Relaxed structures from a DFT study of the Σ9 (114)[1-10] symmetric tilt grain boundary in fcc Al

They can include metastable forms and reference structures, such as a clean host or a free molecule. Learned potentials proposed many of the starting structures, and made any amorphous part.

One form of the boundary (Al60), relaxed in r2SCAN:
60
Lattice="2.8246 0 0 0 11.984 0 0 0 29.0251" pbc="T T T"
Al 1.412 8 0.142
Al 0 3.313 0.477
Al 1.412 10.664 1.067
Al 0 5.992 1.49
Al 1.412 1.32 1.912
Al 0 8.671 2.502
Al 1.412 3.984 2.837
Al 0 11.315 3.433
Al 1.412 6.681 3.885
Al 0 1.961 4.253
Al 1.412 9.35 4.891
Al 0 4.643 5.168
Al 1.412 11.966 5.838
Al 0 7.402 6.294
Al 1.412 2.587 6.536
Al 1.412 5.312 7.437
Al 0 10.09 7.362
Al 1.412 0.467 8.746
Al 0 3.166 8.746
Al 1.412 7.934 8.746
Al 1.412 5.312 10.055
Al 0 10.09 10.13
Al 1.412 2.587 10.955
Al 0 7.402 11.198
Al 1.412 11.966 11.654
Al 0 4.643 12.324
Al 1.412 9.35 12.601
Al 0 1.961 13.239
Al 1.412 6.681 13.606
Al 0 11.315 14.059
Al 1.412 3.984 14.655
Al 0 8.671 14.99
Al 1.412 1.32 15.58
Al 0 5.992 16.002
Al 1.412 10.664 16.424
Al 0 3.313 17.014
Al 1.412 8 17.349
Al 0 0.669 17.945
Al 1.412 5.303 18.398
Al 0 10.023 18.765
Al 1.412 2.634 19.403
Al 0 7.341 19.68
Al 1.412 0.018 20.351
Al 0 4.582 20.806
Al 1.412 9.397 21.049
Al 0 1.894 21.875
Al 1.412 6.672 21.949
Al 1.412 4.05 23.258
Al 0 8.818 23.258
Al 1.412 11.517 23.258
Al 0 1.894 24.642
Al 1.412 6.672 24.567
Al 1.412 9.397 25.468
Al 0 4.582 25.71
Al 1.412 0.018 26.166
Al 0 7.341 26.836
Al 1.412 2.634 27.113
Al 0 10.023 27.752
Al 1.412 5.303 28.119
Al 0 0.669 28.571

One form of the boundary (Al56), relaxed in r2SCAN:
{"group": "Pmma", "cell": {"a": 26.893, "b": 2.825, "c": 11.984}, "sites": [["Al", "2c", 0, 0, 0.5], ["Al", "2e", 0.25, 0, 0.9507], ["Al", "2f", 0.25, 0.5, 0.3236], ["Al", "2f", 0.25, 0.5, 0.5608], ["Al", "4i", 0.0321, 0, 0.2793], ["Al", "4i", 0.0698, 0, 0.0545], ["Al", "4i", 0.107, 0, 0.8298], ["Al", "4i", 0.1472, 0, 0.6133], ["Al", "4i", 0.1722, 0, 0.3965], ["Al", "4i", 0.2007, 0, 0.1601], ["Al", "4j", 0.0186, 0.5, 0.8884], ["Al", "4j", 0.0555, 0.5, 0.6655], ["Al", "4j", 0.0869, 0.5, 0.4478], ["Al", "4j", 0.1183, 0.5, 0.2253], ["Al", "4j", 0.1576, 0.5, 0.9918], ["Al", "4j", 0.1988, 0.5, 0.7766]]}

One form of the boundary (Al56), relaxed in r2SCAN:
{"group": "Pmma", "cell": {"a": 27.125, "b": 2.825, "c": 11.984}, "sites": [["Al", "2c", 0, 0, 0.5], ["Al", "2e", 0.25, 0, 0.0503], ["Al", "2e", 0.25, 0, 0.4269], ["Al", "2f", 0.25, 0.5, 0.6542], ["Al", "4i", 0.032, 0, 0.7222], ["Al", "4i", 0.0701, 0, 0.946], ["Al", "4i", 0.1074, 0, 0.1682], ["Al", "4i", 0.143, 0, 0.3871], ["Al", "4i", 0.1689, 0, 0.605], ["Al", "4i", 0.2016, 0, 0.8326], ["Al", "4j", 0.0187, 0.5, 0.111], ["Al", "4j", 0.0545, 0.5, 0.3328], ["Al", "4j", 0.0851, 0.5, 0.5532], ["Al", "4j", 0.1179, 0.5, 0.7766], ["Al", "4j", 0.1592, 0.5, 0.0062], ["Al", "4j", 0.1989, 0.5, 0.2297]]}

One form of the boundary (Al58), relaxed in r2SCAN:
{"group": "Pmmn", "origin": 2, "cell": {"a": 2.825, "b": 27.838, "c": 11.984}, "sites": [["Al", "2a", 0.25, 0.25, 0.2458], ["Al", "2a", 0.25, 0.25, 0.4835], ["Al", "2b", 0.25, 0.75, 0.1429], ["Al", "4e", 0.25, 0.0253, 0.9179], ["Al", "4e", 0.25, 0.061, 0.1391], ["Al", "4e", 0.25, 0.0927, 0.3572], ["Al", "4e", 0.25, 0.1237, 0.5811], ["Al", "4e", 0.25, 0.1607, 0.8154], ["Al", "4e", 0.25, 0.2003, 0.0305], ["Al", "4e", 0.25, 0.5084, 0.6966], ["Al", "4e", 0.25, 0.5413, 0.473], ["Al", "4e", 0.25, 0.5764, 0.2474], ["Al", "4e", 0.25, 0.6112, 0.0235], ["Al", "4e", 0.25, 0.6499, 0.8076], ["Al", "4e", 0.25, 0.6752, 0.5915], ["Al", "4e", 0.25, 0.7026, 0.3525]]}

The boundary's supercell (Al240), relaxed in r2SCAN:
240
Lattice="11.2986 0 0 5.6493 11.984 0 0 0 29.0251" pbc="T T T"
Al 4.238 7.995 0.142
Al 7.063 7.995 0.142
Al 9.887 7.995 0.142
Al 12.712 7.995 0.141
Al 2.825 3.306 0.479
Al 5.65 3.305 0.478
Al 8.474 3.305 0.479
Al 11.299 3.305 0.479
Al 7.063 10.664 1.068
Al 9.887 10.664 1.068
Al 12.712 10.664 1.068
Al 15.537 10.664 1.068
Al 2.825 5.992 1.489
Al 5.65 5.991 1.488
Al 8.475 5.991 1.489
Al 11.299 5.991 1.489
Al 1.413 1.319 1.909
Al 4.238 1.319 1.909
Al 7.062 1.319 1.908
Al 9.887 1.319 1.909
Al 5.65 8.678 2.499
Al 8.475 8.678 2.499
Al 11.299 8.677 2.499
Al 14.124 8.677 2.499
Al 4.238 3.987 2.835
Al 7.062 3.988 2.836
Al 9.887 3.988 2.836
Al 12.711 3.988 2.836
Al 5.649 11.327 3.424
Al 8.474 11.327 3.424
Al 11.299 11.326 3.424
Al 14.123 11.327 3.425
Al 4.238 6.69 3.871
Al 7.062 6.69 3.871
Al 9.887 6.689 3.871
Al 12.712 6.689 3.871
Al 2.825 1.974 4.246
Al 5.65 1.973 4.247
Al 8.475 1.972 4.247
Al 11.299 1.973 4.247
Al 7.062 9.359 4.876
Al 9.887 9.359 4.876
Al 12.712 9.359 4.876
Al 15.537 9.359 4.876
Al 2.825 4.657 5.155
Al 5.65 4.657 5.156
Al 8.475 4.657 5.156
Al 11.299 4.657 5.155
Al 7.062 11.982 5.823
Al 9.886 11.982 5.823
Al 12.711 11.982 5.823
Al 15.536 11.983 5.823
Al 5.65 7.415 6.279
Al 8.475 7.415 6.278
Al 11.299 7.415 6.278
Al 14.124 7.416 6.278
Al 1.413 2.605 6.533
Al 4.238 2.604 6.534
Al 7.062 2.605 6.533
Al 9.887 2.605 6.533
Al 4.238 5.335 7.433
Al 7.062 5.335 7.433
Al 9.887 5.335 7.433
Al 12.712 5.335 7.433
Al 5.65 10.108 7.352
Al 8.475 10.107 7.351
Al 11.299 10.107 7.352
Al 14.124 10.108 7.351
Al 1.416 0.485 8.74
Al 4.239 0.484 8.745
Al 7.063 0.483 8.743
Al 9.889 0.484 8.749
Al 2.824 3.193 8.745
Al 5.649 3.195 8.745
Al 8.474 3.193 8.745
Al 11.298 3.194 8.745
Al 4.237 7.958 8.745
Al 7.062 7.956 8.745
Al 9.886 7.956 8.745
Al 12.711 7.957 8.746
Al 4.237 5.336 10.057
Al 7.061 5.335 10.057
Al 9.886 5.335 10.057
Al 12.709 5.336 10.057
Al 5.649 10.108 10.138
Al 8.473 10.108 10.138
Al 11.298 10.108 10.139
Al 14.122 10.108 10.138
Al 1.412 2.606 10.957
Al 4.237 2.605 10.957
Al 7.061 2.605 10.956
Al 9.886 2.605 10.957
Al 5.649 7.416 11.212
Al 8.473 7.416 11.212
Al 11.298 7.416 11.213
Al 14.123 7.417 11.212
Al 7.06 11.982 11.667
Al 9.885 11.983 11.667
Al 12.71 11.983 11.667
Al 15.534 11.983 11.667
Al 2.824 4.658 12.335
Al 5.649 4.657 12.335
Al 8.474 4.658 12.335
Al 11.298 4.658 12.336
Al 7.061 9.36 12.614
Al 9.885 9.36 12.615
Al 12.71 9.36 12.614
Al 15.534 9.361 12.614
Al 2.824 1.974 13.244
Al 5.648 1.973 13.243
Al 8.473 1.974 13.243
Al 11.298 1.974 13.243
Al 4.237 6.69 13.619
Al 7.062 6.69 13.62
Al 9.885 6.69 13.62
Al 12.711 6.69 13.62
Al 5.648 11.328 14.066
Al 8.473 11.328 14.066
Al 11.297 11.328 14.066
Al 14.122 11.328 14.066
Al 4.236 3.989 14.654
Al 7.061 3.989 14.654
Al 9.885 3.989 14.654
Al 12.71 3.989 14.654
Al 5.649 8.679 14.991
Al 8.474 8.679 14.991
Al 11.298 8.679 14.991
Al 14.123 8.678 14.992
Al 1.411 1.32 15.581
Al 4.236 1.32 15.581
Al 7.061 1.32 15.581
Al 9.885 1.32 15.581
Al 2.824 5.992 16.001
Al 5.649 5.993 16.001
Al 8.473 5.993 16.001
Al 11.298 5.993 16.001
Al 7.061 10.665 16.421
Al 9.886 10.665 16.421
Al 12.71 10.665 16.422
Al 15.535 10.665 16.422
Al 2.824 3.307 17.012
Al 5.648 3.307 17.012
Al 8.473 3.306 17.012
Al 11.298 3.306 17.012
Al 4.237 7.996 17.348
Al 7.061 7.996 17.348
Al 9.886 7.996 17.348
Al 12.71 7.997 17.348
Al 2.824 0.657 17.937
Al 5.649 0.658 17.937
Al 8.474 0.657 17.937
Al 11.298 0.657 17.937
Al 4.236 5.295 18.383
Al 7.061 5.295 18.384
Al 9.885 5.294 18.383
Al 12.71 5.294 18.384
Al 5.649 10.011 18.759
Al 8.473 10.011 18.759
Al 11.298 10.011 18.76
Al 14.123 10.01 18.759
Al 1.411 2.625 19.388
Al 4.236 2.625 19.389
Al 7.061 2.625 19.389
Al 9.886 2.625 19.388
Al 5.649 7.327 19.668
Al 8.473 7.327 19.668
Al 11.298 7.327 19.668
Al 14.123 7.327 19.668
Al 1.412 0.001 20.336
Al 4.237 0.002 20.335
Al 7.061 0.002 20.335
Al 9.886 0.002 20.335
Al 2.824 4.568 20.79
Al 5.648 4.569 20.791
Al 8.473 4.569 20.79
Al 11.298 4.568 20.791
Al 7.061 9.379 21.046
Al 9.886 9.379 21.046
Al 12.71 9.38 21.047
Al 15.535 9.379 21.045
Al 2.824 1.876 21.864
Al 5.649 1.877 21.865
Al 8.473 1.877 21.864
Al 11.298 1.876 21.864
Al 4.236 6.649 21.945
Al 7.061 6.649 21.946
Al 9.885 6.649 21.945
Al 12.71 6.649 21.945
Al 4.237 4.027 23.258
Al 7.062 4.028 23.258
Al 9.886 4.028 23.257
Al 12.711 4.026 23.258
Al 5.649 8.79 23.257
Al 8.474 8.791 23.257
Al 11.299 8.789 23.258
Al 14.124 8.791 23.258
Al 7.059 11.5 23.262
Al 9.885 11.501 23.255
Al 12.709 11.5 23.258
Al 15.532 11.499 23.253
Al 4.238 6.648 24.569
Al 7.062 6.649 24.57
Al 9.886 6.649 24.569
Al 12.711 6.648 24.569
Al 2.826 1.876 24.65
Al 5.65 1.876 24.651
Al 8.474 1.876 24.65
Al 11.299 1.876 24.651
Al 7.062 9.379 25.469
Al 9.887 9.379 25.469
Al 12.711 9.379 25.469
Al 15.536 9.378 25.47
Al 2.825 4.567 25.725
Al 5.65 4.568 25.725
Al 8.475 4.568 25.724
Al 11.299 4.568 25.724
Al 1.414 0.001 26.18
Al 4.238 0.001 26.18
Al 7.063 0.001 26.18
Al 9.888 0.002 26.179
Al 5.65 7.326 26.848
Al 8.474 7.326 26.848
Al 11.299 7.327 26.847
Al 14.124 7.326 26.847
Al 1.413 2.623 27.127
Al 4.238 2.624 27.127
Al 7.063 2.624 27.127
Al 9.887 2.624 27.127
Al 5.65 10.01 27.756
Al 8.475 10.01 27.755
Al 11.299 10.011 27.756
Al 14.124 10.01 27.756
Al 4.237 5.294 28.132
Al 7.062 5.294 28.133
Al 9.886 5.294 28.132
Al 12.711 5.294 28.132
Al 2.826 0.656 28.579
Al 5.651 0.656 28.579
Al 8.475 0.656 28.578
Al 11.3 0.656 28.579

The boundary's supercell (Al238), relaxed in r2SCAN:
238
Lattice="11.2986 0 0 5.6493 11.984 0 0 0 29.0251" pbc="T T T"
Al 4.236 7.991 0.129
Al 7.048 7.988 0.114
Al 9.886 7.994 0.137
Al 12.724 7.989 0.117
Al 2.82 3.311 0.481
Al 5.65 3.312 0.48
Al 8.471 3.311 0.48
Al 11.305 3.311 0.48
Al 7.062 10.662 1.065
Al 9.887 10.665 1.063
Al 12.711 10.664 1.064
Al 15.535 10.668 1.062
Al 2.825 5.993 1.49
Al 5.646 5.992 1.489
Al 8.473 5.994 1.487
Al 11.302 5.994 1.487
Al 1.413 1.32 1.91
Al 4.237 1.317 1.909
Al 7.061 1.319 1.908
Al 9.887 1.319 1.905
Al 5.647 8.671 2.489
Al 8.473 8.673 2.49
Al 11.302 8.675 2.49
Al 14.125 8.672 2.49
Al 4.229 3.994 2.849
Al 7.063 3.989 2.838
Al 9.895 3.994 2.846
Al 12.71 3.996 2.853
Al 5.648 11.321 3.421
Al 8.476 11.324 3.421
Al 11.3 11.323 3.422
Al 14.122 11.32 3.422
Al 4.232 6.686 3.882
Al 7.059 6.686 3.87
Al 9.891 6.684 3.878
Al 12.714 6.689 3.874
Al 2.824 1.974 4.246
Al 5.648 1.97 4.244
Al 8.477 1.969 4.244
Al 11.299 1.972 4.246
Al 7.061 9.347 4.874
Al 9.89 9.35 4.872
Al 12.712 9.348 4.882
Al 15.532 9.347 4.876
Al 2.802 4.67 5.206
Al 5.643 4.653 5.161
Al 8.481 4.654 5.163
Al 11.323 4.672 5.209
Al 7.062 11.969 5.813
Al 9.886 11.973 5.823
Al 12.711 11.97 5.822
Al 15.537 11.976 5.821
Al 5.645 7.404 6.281
Al 8.477 7.405 6.282
Al 11.311 7.389 6.297
Al 14.113 7.389 6.296
Al 1.412 2.593 6.529
Al 4.233 2.599 6.54
Al 7.062 2.593 6.533
Al 9.891 2.597 6.537
Al 5.647 10.096 7.349
Al 14.128 10.095 7.349
Al 4.228 5.32 7.449
Al 7.063 5.327 7.429
Al 8.476 10.098 7.351
Al 11.296 10.097 7.351
Al 9.895 5.32 7.452
Al 12.709 5.356 7.661
Al 1.413 0.453 8.728
Al 7.063 0.481 8.743
Al 9.886 0.474 8.748
Al 5.65 3.194 8.745
Al 8.474 3.186 8.744
Al 4.235 7.947 8.744
Al 7.064 7.938 8.745
Al 9.889 7.946 8.749
Al 4.239 0.468 8.755
Al 2.81 3.186 8.752
Al 11.314 3.178 8.751
Al 12.71 8.005 8.762
Al 4.204 5.323 10.049
Al 7.062 5.327 10.047
Al 9.92 5.325 10.049
Al 5.65 10.09 10.137
Al 8.475 10.089 10.139
Al 11.294 10.108 10.141
Al 14.129 10.109 10.139
Al 4.231 2.596 10.95
Al 9.892 2.593 10.949
Al 1.412 2.604 10.959
Al 7.062 2.592 10.953
Al 5.65 7.401 11.207
Al 8.474 7.399 11.205
Al 11.334 7.352 11.172
Al 14.09 7.354 11.175
Al 7.063 11.974 11.655
Al 9.884 11.966 11.667
Al 12.711 11.978 11.665
Al 15.539 11.968 11.666
Al 2.791 4.673 12.262
Al 5.65 4.652 12.323
Al 8.473 4.653 12.321
Al 11.334 4.675 12.26
Al 7.062 9.347 12.612
Al 9.9 9.33 12.597
Al 12.711 9.345 12.604
Al 15.523 9.331 12.598
Al 2.827 1.972 13.241
Al 5.647 1.966 13.242
Al 8.477 1.966 13.241
Al 11.296 1.971 13.241
Al 4.233 6.681 13.617
Al 7.061 6.684 13.62
Al 9.89 6.679 13.615
Al 12.712 6.683 13.615
Al 5.648 11.321 14.06
Al 8.476 11.321 14.061
Al 11.299 11.314 14.063
Al 14.123 11.315 14.062
Al 4.224 3.995 14.629
Al 7.061 3.99 14.649
Al 9.9 3.996 14.626
Al 12.712 3.993 14.641
Al 5.643 8.673 14.993
Al 8.477 8.673 14.992
Al 11.298 8.672 14.992
Al 14.128 8.673 14.993
Al 1.413 1.316 15.575
Al 4.237 1.32 15.577
Al 7.061 1.319 15.575
Al 9.886 1.322 15.577
Al 2.824 5.991 16.003
Al 5.646 5.99 16
Al 8.475 5.99 15.999
Al 11.302 5.992 16.002
Al 7.061 10.665 16.418
Al 9.887 10.665 16.421
Al 12.711 10.667 16.422
Al 15.535 10.664 16.422
Al 2.823 3.312 17.002
Al 5.646 3.309 17.003
Al 8.475 3.311 17.003
Al 11.301 3.313 17.002
Al 4.238 7.988 17.365
Al 7.053 7.99 17.359
Al 9.885 7.995 17.35
Al 12.719 7.989 17.362
Al 2.826 0.664 17.934
Al 5.648 0.661 17.934
Al 8.472 0.66 17.934
Al 11.3 0.663 17.934
Al 4.234 5.295 18.387
Al 7.056 5.3 18.391
Al 9.889 5.298 18.383
Al 12.716 5.298 18.395
Al 5.649 10.012 18.759
Al 8.471 10.015 18.757
Al 11.3 10.014 18.756
Al 14.124 10.01 18.759
Al 1.416 2.637 19.389
Al 4.236 2.636 19.395
Al 7.058 2.634 19.385
Al 9.887 2.637 19.386
Al 5.625 7.312 19.722
Al 8.467 7.33 19.675
Al 11.305 7.331 19.673
Al 14.146 7.314 19.719
Al 1.411 0.008 20.334
Al 4.237 0.014 20.334
Al 7.062 0.011 20.336
Al 9.885 0.015 20.326
Al 2.835 4.595 20.809
Al 5.637 4.595 20.81
Al 8.471 4.579 20.794
Al 11.303 4.58 20.794
Al 7.057 9.387 21.049
Al 9.886 9.391 21.045
Al 15.535 9.391 21.042
Al 12.715 9.385 21.053
Al 2.82 1.889 21.861
Al 5.652 1.887 21.863
Al 8.472 1.886 21.864
Al 11.301 1.888 21.862
Al 9.885 6.657 21.942
Al 7.052 6.664 21.965
Al 12.72 6.664 21.962
Al 4.239 6.628 22.173
Al 15.535 11.531 23.24
Al 4.238 3.979 23.275
Al 7.059 4.037 23.261
Al 9.884 4.046 23.257
Al 12.713 4.037 23.257
Al 5.634 8.806 23.264
Al 8.474 8.798 23.257
Al 11.298 8.79 23.257
Al 14.138 8.798 23.265
Al 7.062 11.51 23.26
Al 9.885 11.503 23.256
Al 12.709 11.516 23.267
Al 11.298 1.894 24.65
Al 7.028 6.659 24.562
Al 9.886 6.657 24.559
Al 12.744 6.661 24.562
Al 2.819 1.875 24.651
Al 5.654 1.876 24.653
Al 8.473 1.895 24.652
Al 7.056 9.391 25.462
Al 9.886 9.392 25.465
Al 12.717 9.388 25.462
Al 15.535 9.38 25.472
Al 2.857 4.63 25.687
Al 5.614 4.632 25.685
Al 8.474 4.585 25.717
Al 11.298 4.583 25.72
Al 1.409 0.016 26.179
Al 4.237 0.006 26.178
Al 7.064 0.018 26.179
Al 9.885 0.01 26.168
Al 5.614 7.309 26.772
Al 8.475 7.331 26.834
Al 11.298 7.332 26.835
Al 14.157 7.311 26.775
Al 4.237 2.639 27.117
Al 9.886 2.637 27.124
Al 1.425 2.653 27.11
Al 7.048 2.654 27.11
Al 5.652 10.013 27.754
Al 8.471 10.018 27.754
Al 11.301 10.018 27.754
Al 14.121 10.012 27.753
Al 4.236 5.301 28.128
Al 7.058 5.305 28.127
Al 9.887 5.3 28.133
Al 12.715 5.303 28.129
Al 2.825 0.669 28.574
Al 5.649 0.67 28.576
Al 8.472 0.663 28.573
Al 11.3 0.663 28.572

The boundary's supercell (Al242), relaxed in r2SCAN:
242
Lattice="11.2986 0 0 5.6493 11.984 0 0 0 29.0251" pbc="T T T"
Al 4.226 7.913 0.171
Al 7.07 7.913 0.171
Al 9.895 7.925 0.158
Al 12.7 7.925 0.158
Al 2.819 3.242 0.5
Al 5.648 3.242 0.5
Al 8.478 3.242 0.5
Al 11.297 3.257 0.512
Al 7.069 10.599 1.096
Al 9.897 10.602 1.072
Al 12.697 10.602 1.072
Al 15.526 10.599 1.096
Al 2.819 5.924 1.503
Al 5.648 5.922 1.511
Al 8.477 5.924 1.503
Al 11.297 5.932 1.51
Al 1.421 1.274 1.944
Al 4.243 1.27 1.927
Al 7.053 1.27 1.927
Al 9.875 1.274 1.944
Al 5.648 8.614 2.503
Al 8.482 8.608 2.497
Al 11.297 8.618 2.505
Al 14.112 8.608 2.497
Al 4.235 3.934 2.853
Al 7.061 3.934 2.852
Al 9.887 3.941 2.856
Al 12.708 3.941 2.856
Al 5.648 11.272 3.416
Al 8.49 11.269 3.392
Al 11.297 11.274 3.416
Al 14.104 11.269 3.391
Al 4.231 6.625 3.868
Al 7.065 6.626 3.868
Al 9.887 6.639 3.884
Al 12.708 6.639 3.884
Al 2.825 1.939 4.259
Al 5.648 1.934 4.265
Al 8.471 1.939 4.258
Al 11.297 1.941 4.251
Al 7.071 9.29 4.837
Al 15.523 9.29 4.836
Al 9.884 9.314 4.873
Al 12.711 9.314 4.873
Al 2.824 4.621 5.171
Al 5.648 4.606 5.165
Al 8.472 4.622 5.17
Al 11.298 4.604 5.175
Al 7.103 11.913 5.71
Al 15.49 11.913 5.707
Al 9.882 11.945 5.772
Al 12.712 11.944 5.769
Al 5.648 7.328 6.229
Al 8.473 7.386 6.282
Al 11.298 7.374 6.271
Al 14.122 7.386 6.282
Al 1.421 2.581 6.56
Al 4.223 2.575 6.551
Al 7.074 2.575 6.551
Al 9.875 2.583 6.558
Al 5.648 9.899 7.207
Al 11.297 10.037 7.302
Al 8.475 10.076 7.345
Al 14.119 10.075 7.343
Al 4.24 5.324 7.441
Al 7.056 5.324 7.441
Al 9.892 5.33 7.442
Al 12.704 5.329 7.442
Al 11.289 0.551 7.853
Al 4.361 0.42 8.518
Al 6.931 0.411 8.511
Al 4.24 7.975 8.747
Al 7.058 7.977 8.748
Al 5.65 3.185 8.761
Al 2.834 3.301 8.772
Al 8.465 3.304 8.771
Al 11.299 3.256 8.803
Al 9.887 7.967 8.755
Al 12.709 7.965 8.755
Al 2.012 0.689 9.465
Al 9.272 0.692 9.474
Al 5.65 10.357 10.025
Al 4.246 5.391 10.074
Al 7.054 5.392 10.075
Al 9.891 5.409 10.084
Al 12.708 5.408 10.084
Al 11.299 10.141 10.131
Al 8.472 10.07 10.191
Al 14.126 10.067 10.19
Al 4.228 2.674 10.984
Al 7.073 2.674 10.983
Al 1.397 2.757 11.078
Al 9.904 2.758 11.078
Al 5.65 7.512 11.205
Al 8.469 7.455 11.248
Al 11.3 7.486 11.239
Al 14.13 7.454 11.249
Al 4.219 0.056 11.647
Al 7.082 0.055 11.647
Al 1.382 0.065 11.902
Al 9.92 0.065 11.903
Al 5.651 4.726 12.348
Al 2.837 4.744 12.369
Al 8.464 4.744 12.369
Al 11.3 4.786 12.393
Al 7.05 9.414 12.64
Al 9.886 9.428 12.632
Al 12.713 9.427 12.633
Al 15.55 9.414 12.64
Al 5.651 2.031 13.244
Al 2.837 2.055 13.298
Al 8.464 2.055 13.298
Al 11.3 2.071 13.333
Al 4.246 6.758 13.639
Al 7.055 6.758 13.639
Al 9.881 6.773 13.655
Al 12.718 6.773 13.655
Al 8.5 11.383 14.112
Al 11.3 11.388 14.066
Al 14.1 11.383 14.112
Al 5.651 11.371 14.187
Al 4.248 4.059 14.67
Al 7.053 4.059 14.67
Al 9.878 4.071 14.684
Al 12.722 4.071 14.684
Al 5.65 8.727 15.025
Al 8.47 8.742 15.012
Al 11.3 8.742 15.013
Al 14.129 8.742 15.012
Al 1.422 1.385 15.608
Al 4.251 1.382 15.585
Al 7.051 1.382 15.585
Al 9.879 1.384 15.608
Al 5.65 6.052 16.023
Al 8.471 6.06 16.015
Al 11.3 6.061 16.024
Al 14.129 6.06 16.015
Al 9.895 10.714 16.439
Al 12.705 10.714 16.44
Al 7.073 10.71 16.457
Al 15.527 10.71 16.457
Al 2.836 3.376 17.01
Al 5.651 3.365 17.017
Al 8.466 3.376 17.01
Al 11.3 3.369 17.015
Al 4.24 8.043 17.369
Al 7.061 8.043 17.369
Al 9.887 8.05 17.365
Al 12.713 8.05 17.365
Al 2.844 0.715 17.903
Al 5.651 0.71 17.929
Al 8.458 0.715 17.905
Al 11.3 0.712 17.928
Al 4.24 5.345 18.396
Al 7.061 5.345 18.396
Al 9.883 5.358 18.38
Al 12.716 5.359 18.38
Al 5.651 10.043 18.763
Al 8.477 10.045 18.77
Al 14.123 10.045 18.771
Al 11.3 10.05 18.777
Al 1.425 2.694 19.349
Al 9.877 2.694 19.349
Al 4.237 2.67 19.385
Al 7.064 2.67 19.385
Al 5.65 7.38 19.687
Al 8.476 7.362 19.683
Al 11.3 7.378 19.678
Al 14.123 7.363 19.683
Al 1.458 0.071 20.219
Al 9.845 0.071 20.223
Al 4.236 0.04 20.281
Al 7.066 0.039 20.284
Al 11.3 4.656 20.742
Al 2.826 4.598 20.794
Al 5.65 4.61 20.783
Al 8.475 4.598 20.794
Al 7.073 9.401 21.071
Al 9.874 9.409 21.063
Al 12.724 9.409 21.063
Al 15.527 9.403 21.073
Al 11.3 2.085 21.719
Al 5.651 1.947 21.814
Al 2.829 1.909 21.856
Al 8.473 1.908 21.857
Al 4.244 6.655 21.955
Al 7.056 6.654 21.954
Al 9.892 6.66 21.954
Al 12.708 6.66 21.954
Al 5.659 11.433 22.366
Al 10.017 11.573 23.024
Al 12.587 11.564 23.031
Al 4.239 4.019 23.267
Al 7.06 4.017 23.268
Al 9.89 4.007 23.26
Al 12.708 4.009 23.26
Al 5.649 8.728 23.316
Al 8.483 8.68 23.284
Al 14.114 8.683 23.284
Al 11.298 8.799 23.273
Al 7.676 11.292 23.986
Al 14.936 11.295 23.978
Al 11.298 1.627 24.537
Al 5.649 1.843 24.644
Al 4.24 6.576 24.596
Al 7.057 6.575 24.596
Al 9.894 6.592 24.587
Al 12.701 6.593 24.587
Al 2.822 1.917 24.703
Al 8.476 1.914 24.703
Al 9.875 9.31 25.496
Al 12.72 9.31 25.496
Al 7.044 9.226 25.591
Al 15.551 9.227 25.59
Al 11.298 4.472 25.718
Al 2.818 4.53 25.761
Al 5.648 4.498 25.751
Al 8.479 4.529 25.761
Al 9.865 11.929 26.159
Al 12.729 11.928 26.16
Al 7.028 11.919 26.416
Al 15.566 11.919 26.415
Al 5.648 7.198 26.906
Al 8.484 7.24 26.882
Al 14.11 7.24 26.882
Al 11.297 7.258 26.86
Al 4.234 2.557 27.145
Al 7.062 2.556 27.145
Al 1.398 2.57 27.153
Al 9.898 2.57 27.153
Al 5.648 9.913 27.845
Al 8.484 9.929 27.811
Al 14.111 9.929 27.811
Al 11.297 9.953 27.757
Al 4.23 5.211 28.168
Al 7.066 5.211 28.167
Al 9.893 5.226 28.152
Al 12.702 5.226 28.152
Al 2.848 0.601 28.625
Al 5.648 0.596 28.579
Al 8.447 0.601 28.625
Al 11.297 0.613 28.7

The cleaved cell (Al60), relaxed in r2SCAN with forces of up to 0.13 eV/Å left:
60
Lattice="2.8246 0 0 0 11.984 0 0 0 42.0251" pbc="T T F"
Al 0.002 3.003 7.049
Al 1.415 7.989 7.444
Al 1.415 0.533 7.572
Al 1.415 5.264 8.167
Al 0.002 10.16 8.579
Al 1.415 2.653 9.388
Al 0.002 7.336 9.727
Al 1.415 0.037 10.248
Al 0.002 4.72 10.635
Al 1.415 9.379 11.039
Al 0.002 2.04 11.685
Al 1.415 6.704 12.077
Al 0.002 11.364 12.562
Al 1.415 4.05 13.044
Al 0.002 8.718 13.441
Al 1.415 1.364 14.021
Al 0.002 6.014 14.439
Al 1.415 10.7 14.895
Al 0.002 3.344 15.429
Al 1.415 8.025 15.795
Al 0.002 0.696 16.4
Al 1.415 5.313 16.847
Al 0.002 10.052 17.227
Al 1.415 2.655 17.837
Al 0.002 7.361 18.107
Al 1.415 0.044 18.797
Al 0.002 4.59 19.232
Al 1.415 9.426 19.494
Al 0.002 1.919 20.311
Al 1.415 6.681 20.368
Al 1.415 4.065 21.681
Al 0.002 8.818 21.687
Al 1.415 11.524 21.681
Al 1.415 6.665 22.985
Al 0.002 1.891 23.074
Al 1.415 9.403 23.883
Al 0.002 4.571 24.124
Al 1.415 0.011 24.579
Al 0.002 7.329 25.239
Al 1.415 2.619 25.515
Al 0.002 10.016 26.153
Al 1.415 5.295 26.527
Al 0.002 0.668 26.991
Al 1.415 7.995 27.562
Al 0.002 3.306 27.915
Al 1.415 10.683 28.486
Al 0.002 5.99 28.906
Al 1.415 1.343 29.363
Al 0.002 8.664 29.873
Al 1.415 3.981 30.288
Al 0.002 11.332 30.865
Al 1.415 6.658 31.306
Al 0.002 1.974 31.745
Al 1.415 9.287 32.203
Al 0.002 4.605 32.625
Al 1.415 11.945 33.288
Al 0.002 7.262 33.72
Al 1.415 2.602 34.097
Al 0.002 9.891 34.535
Al 1.415 5.214 34.977
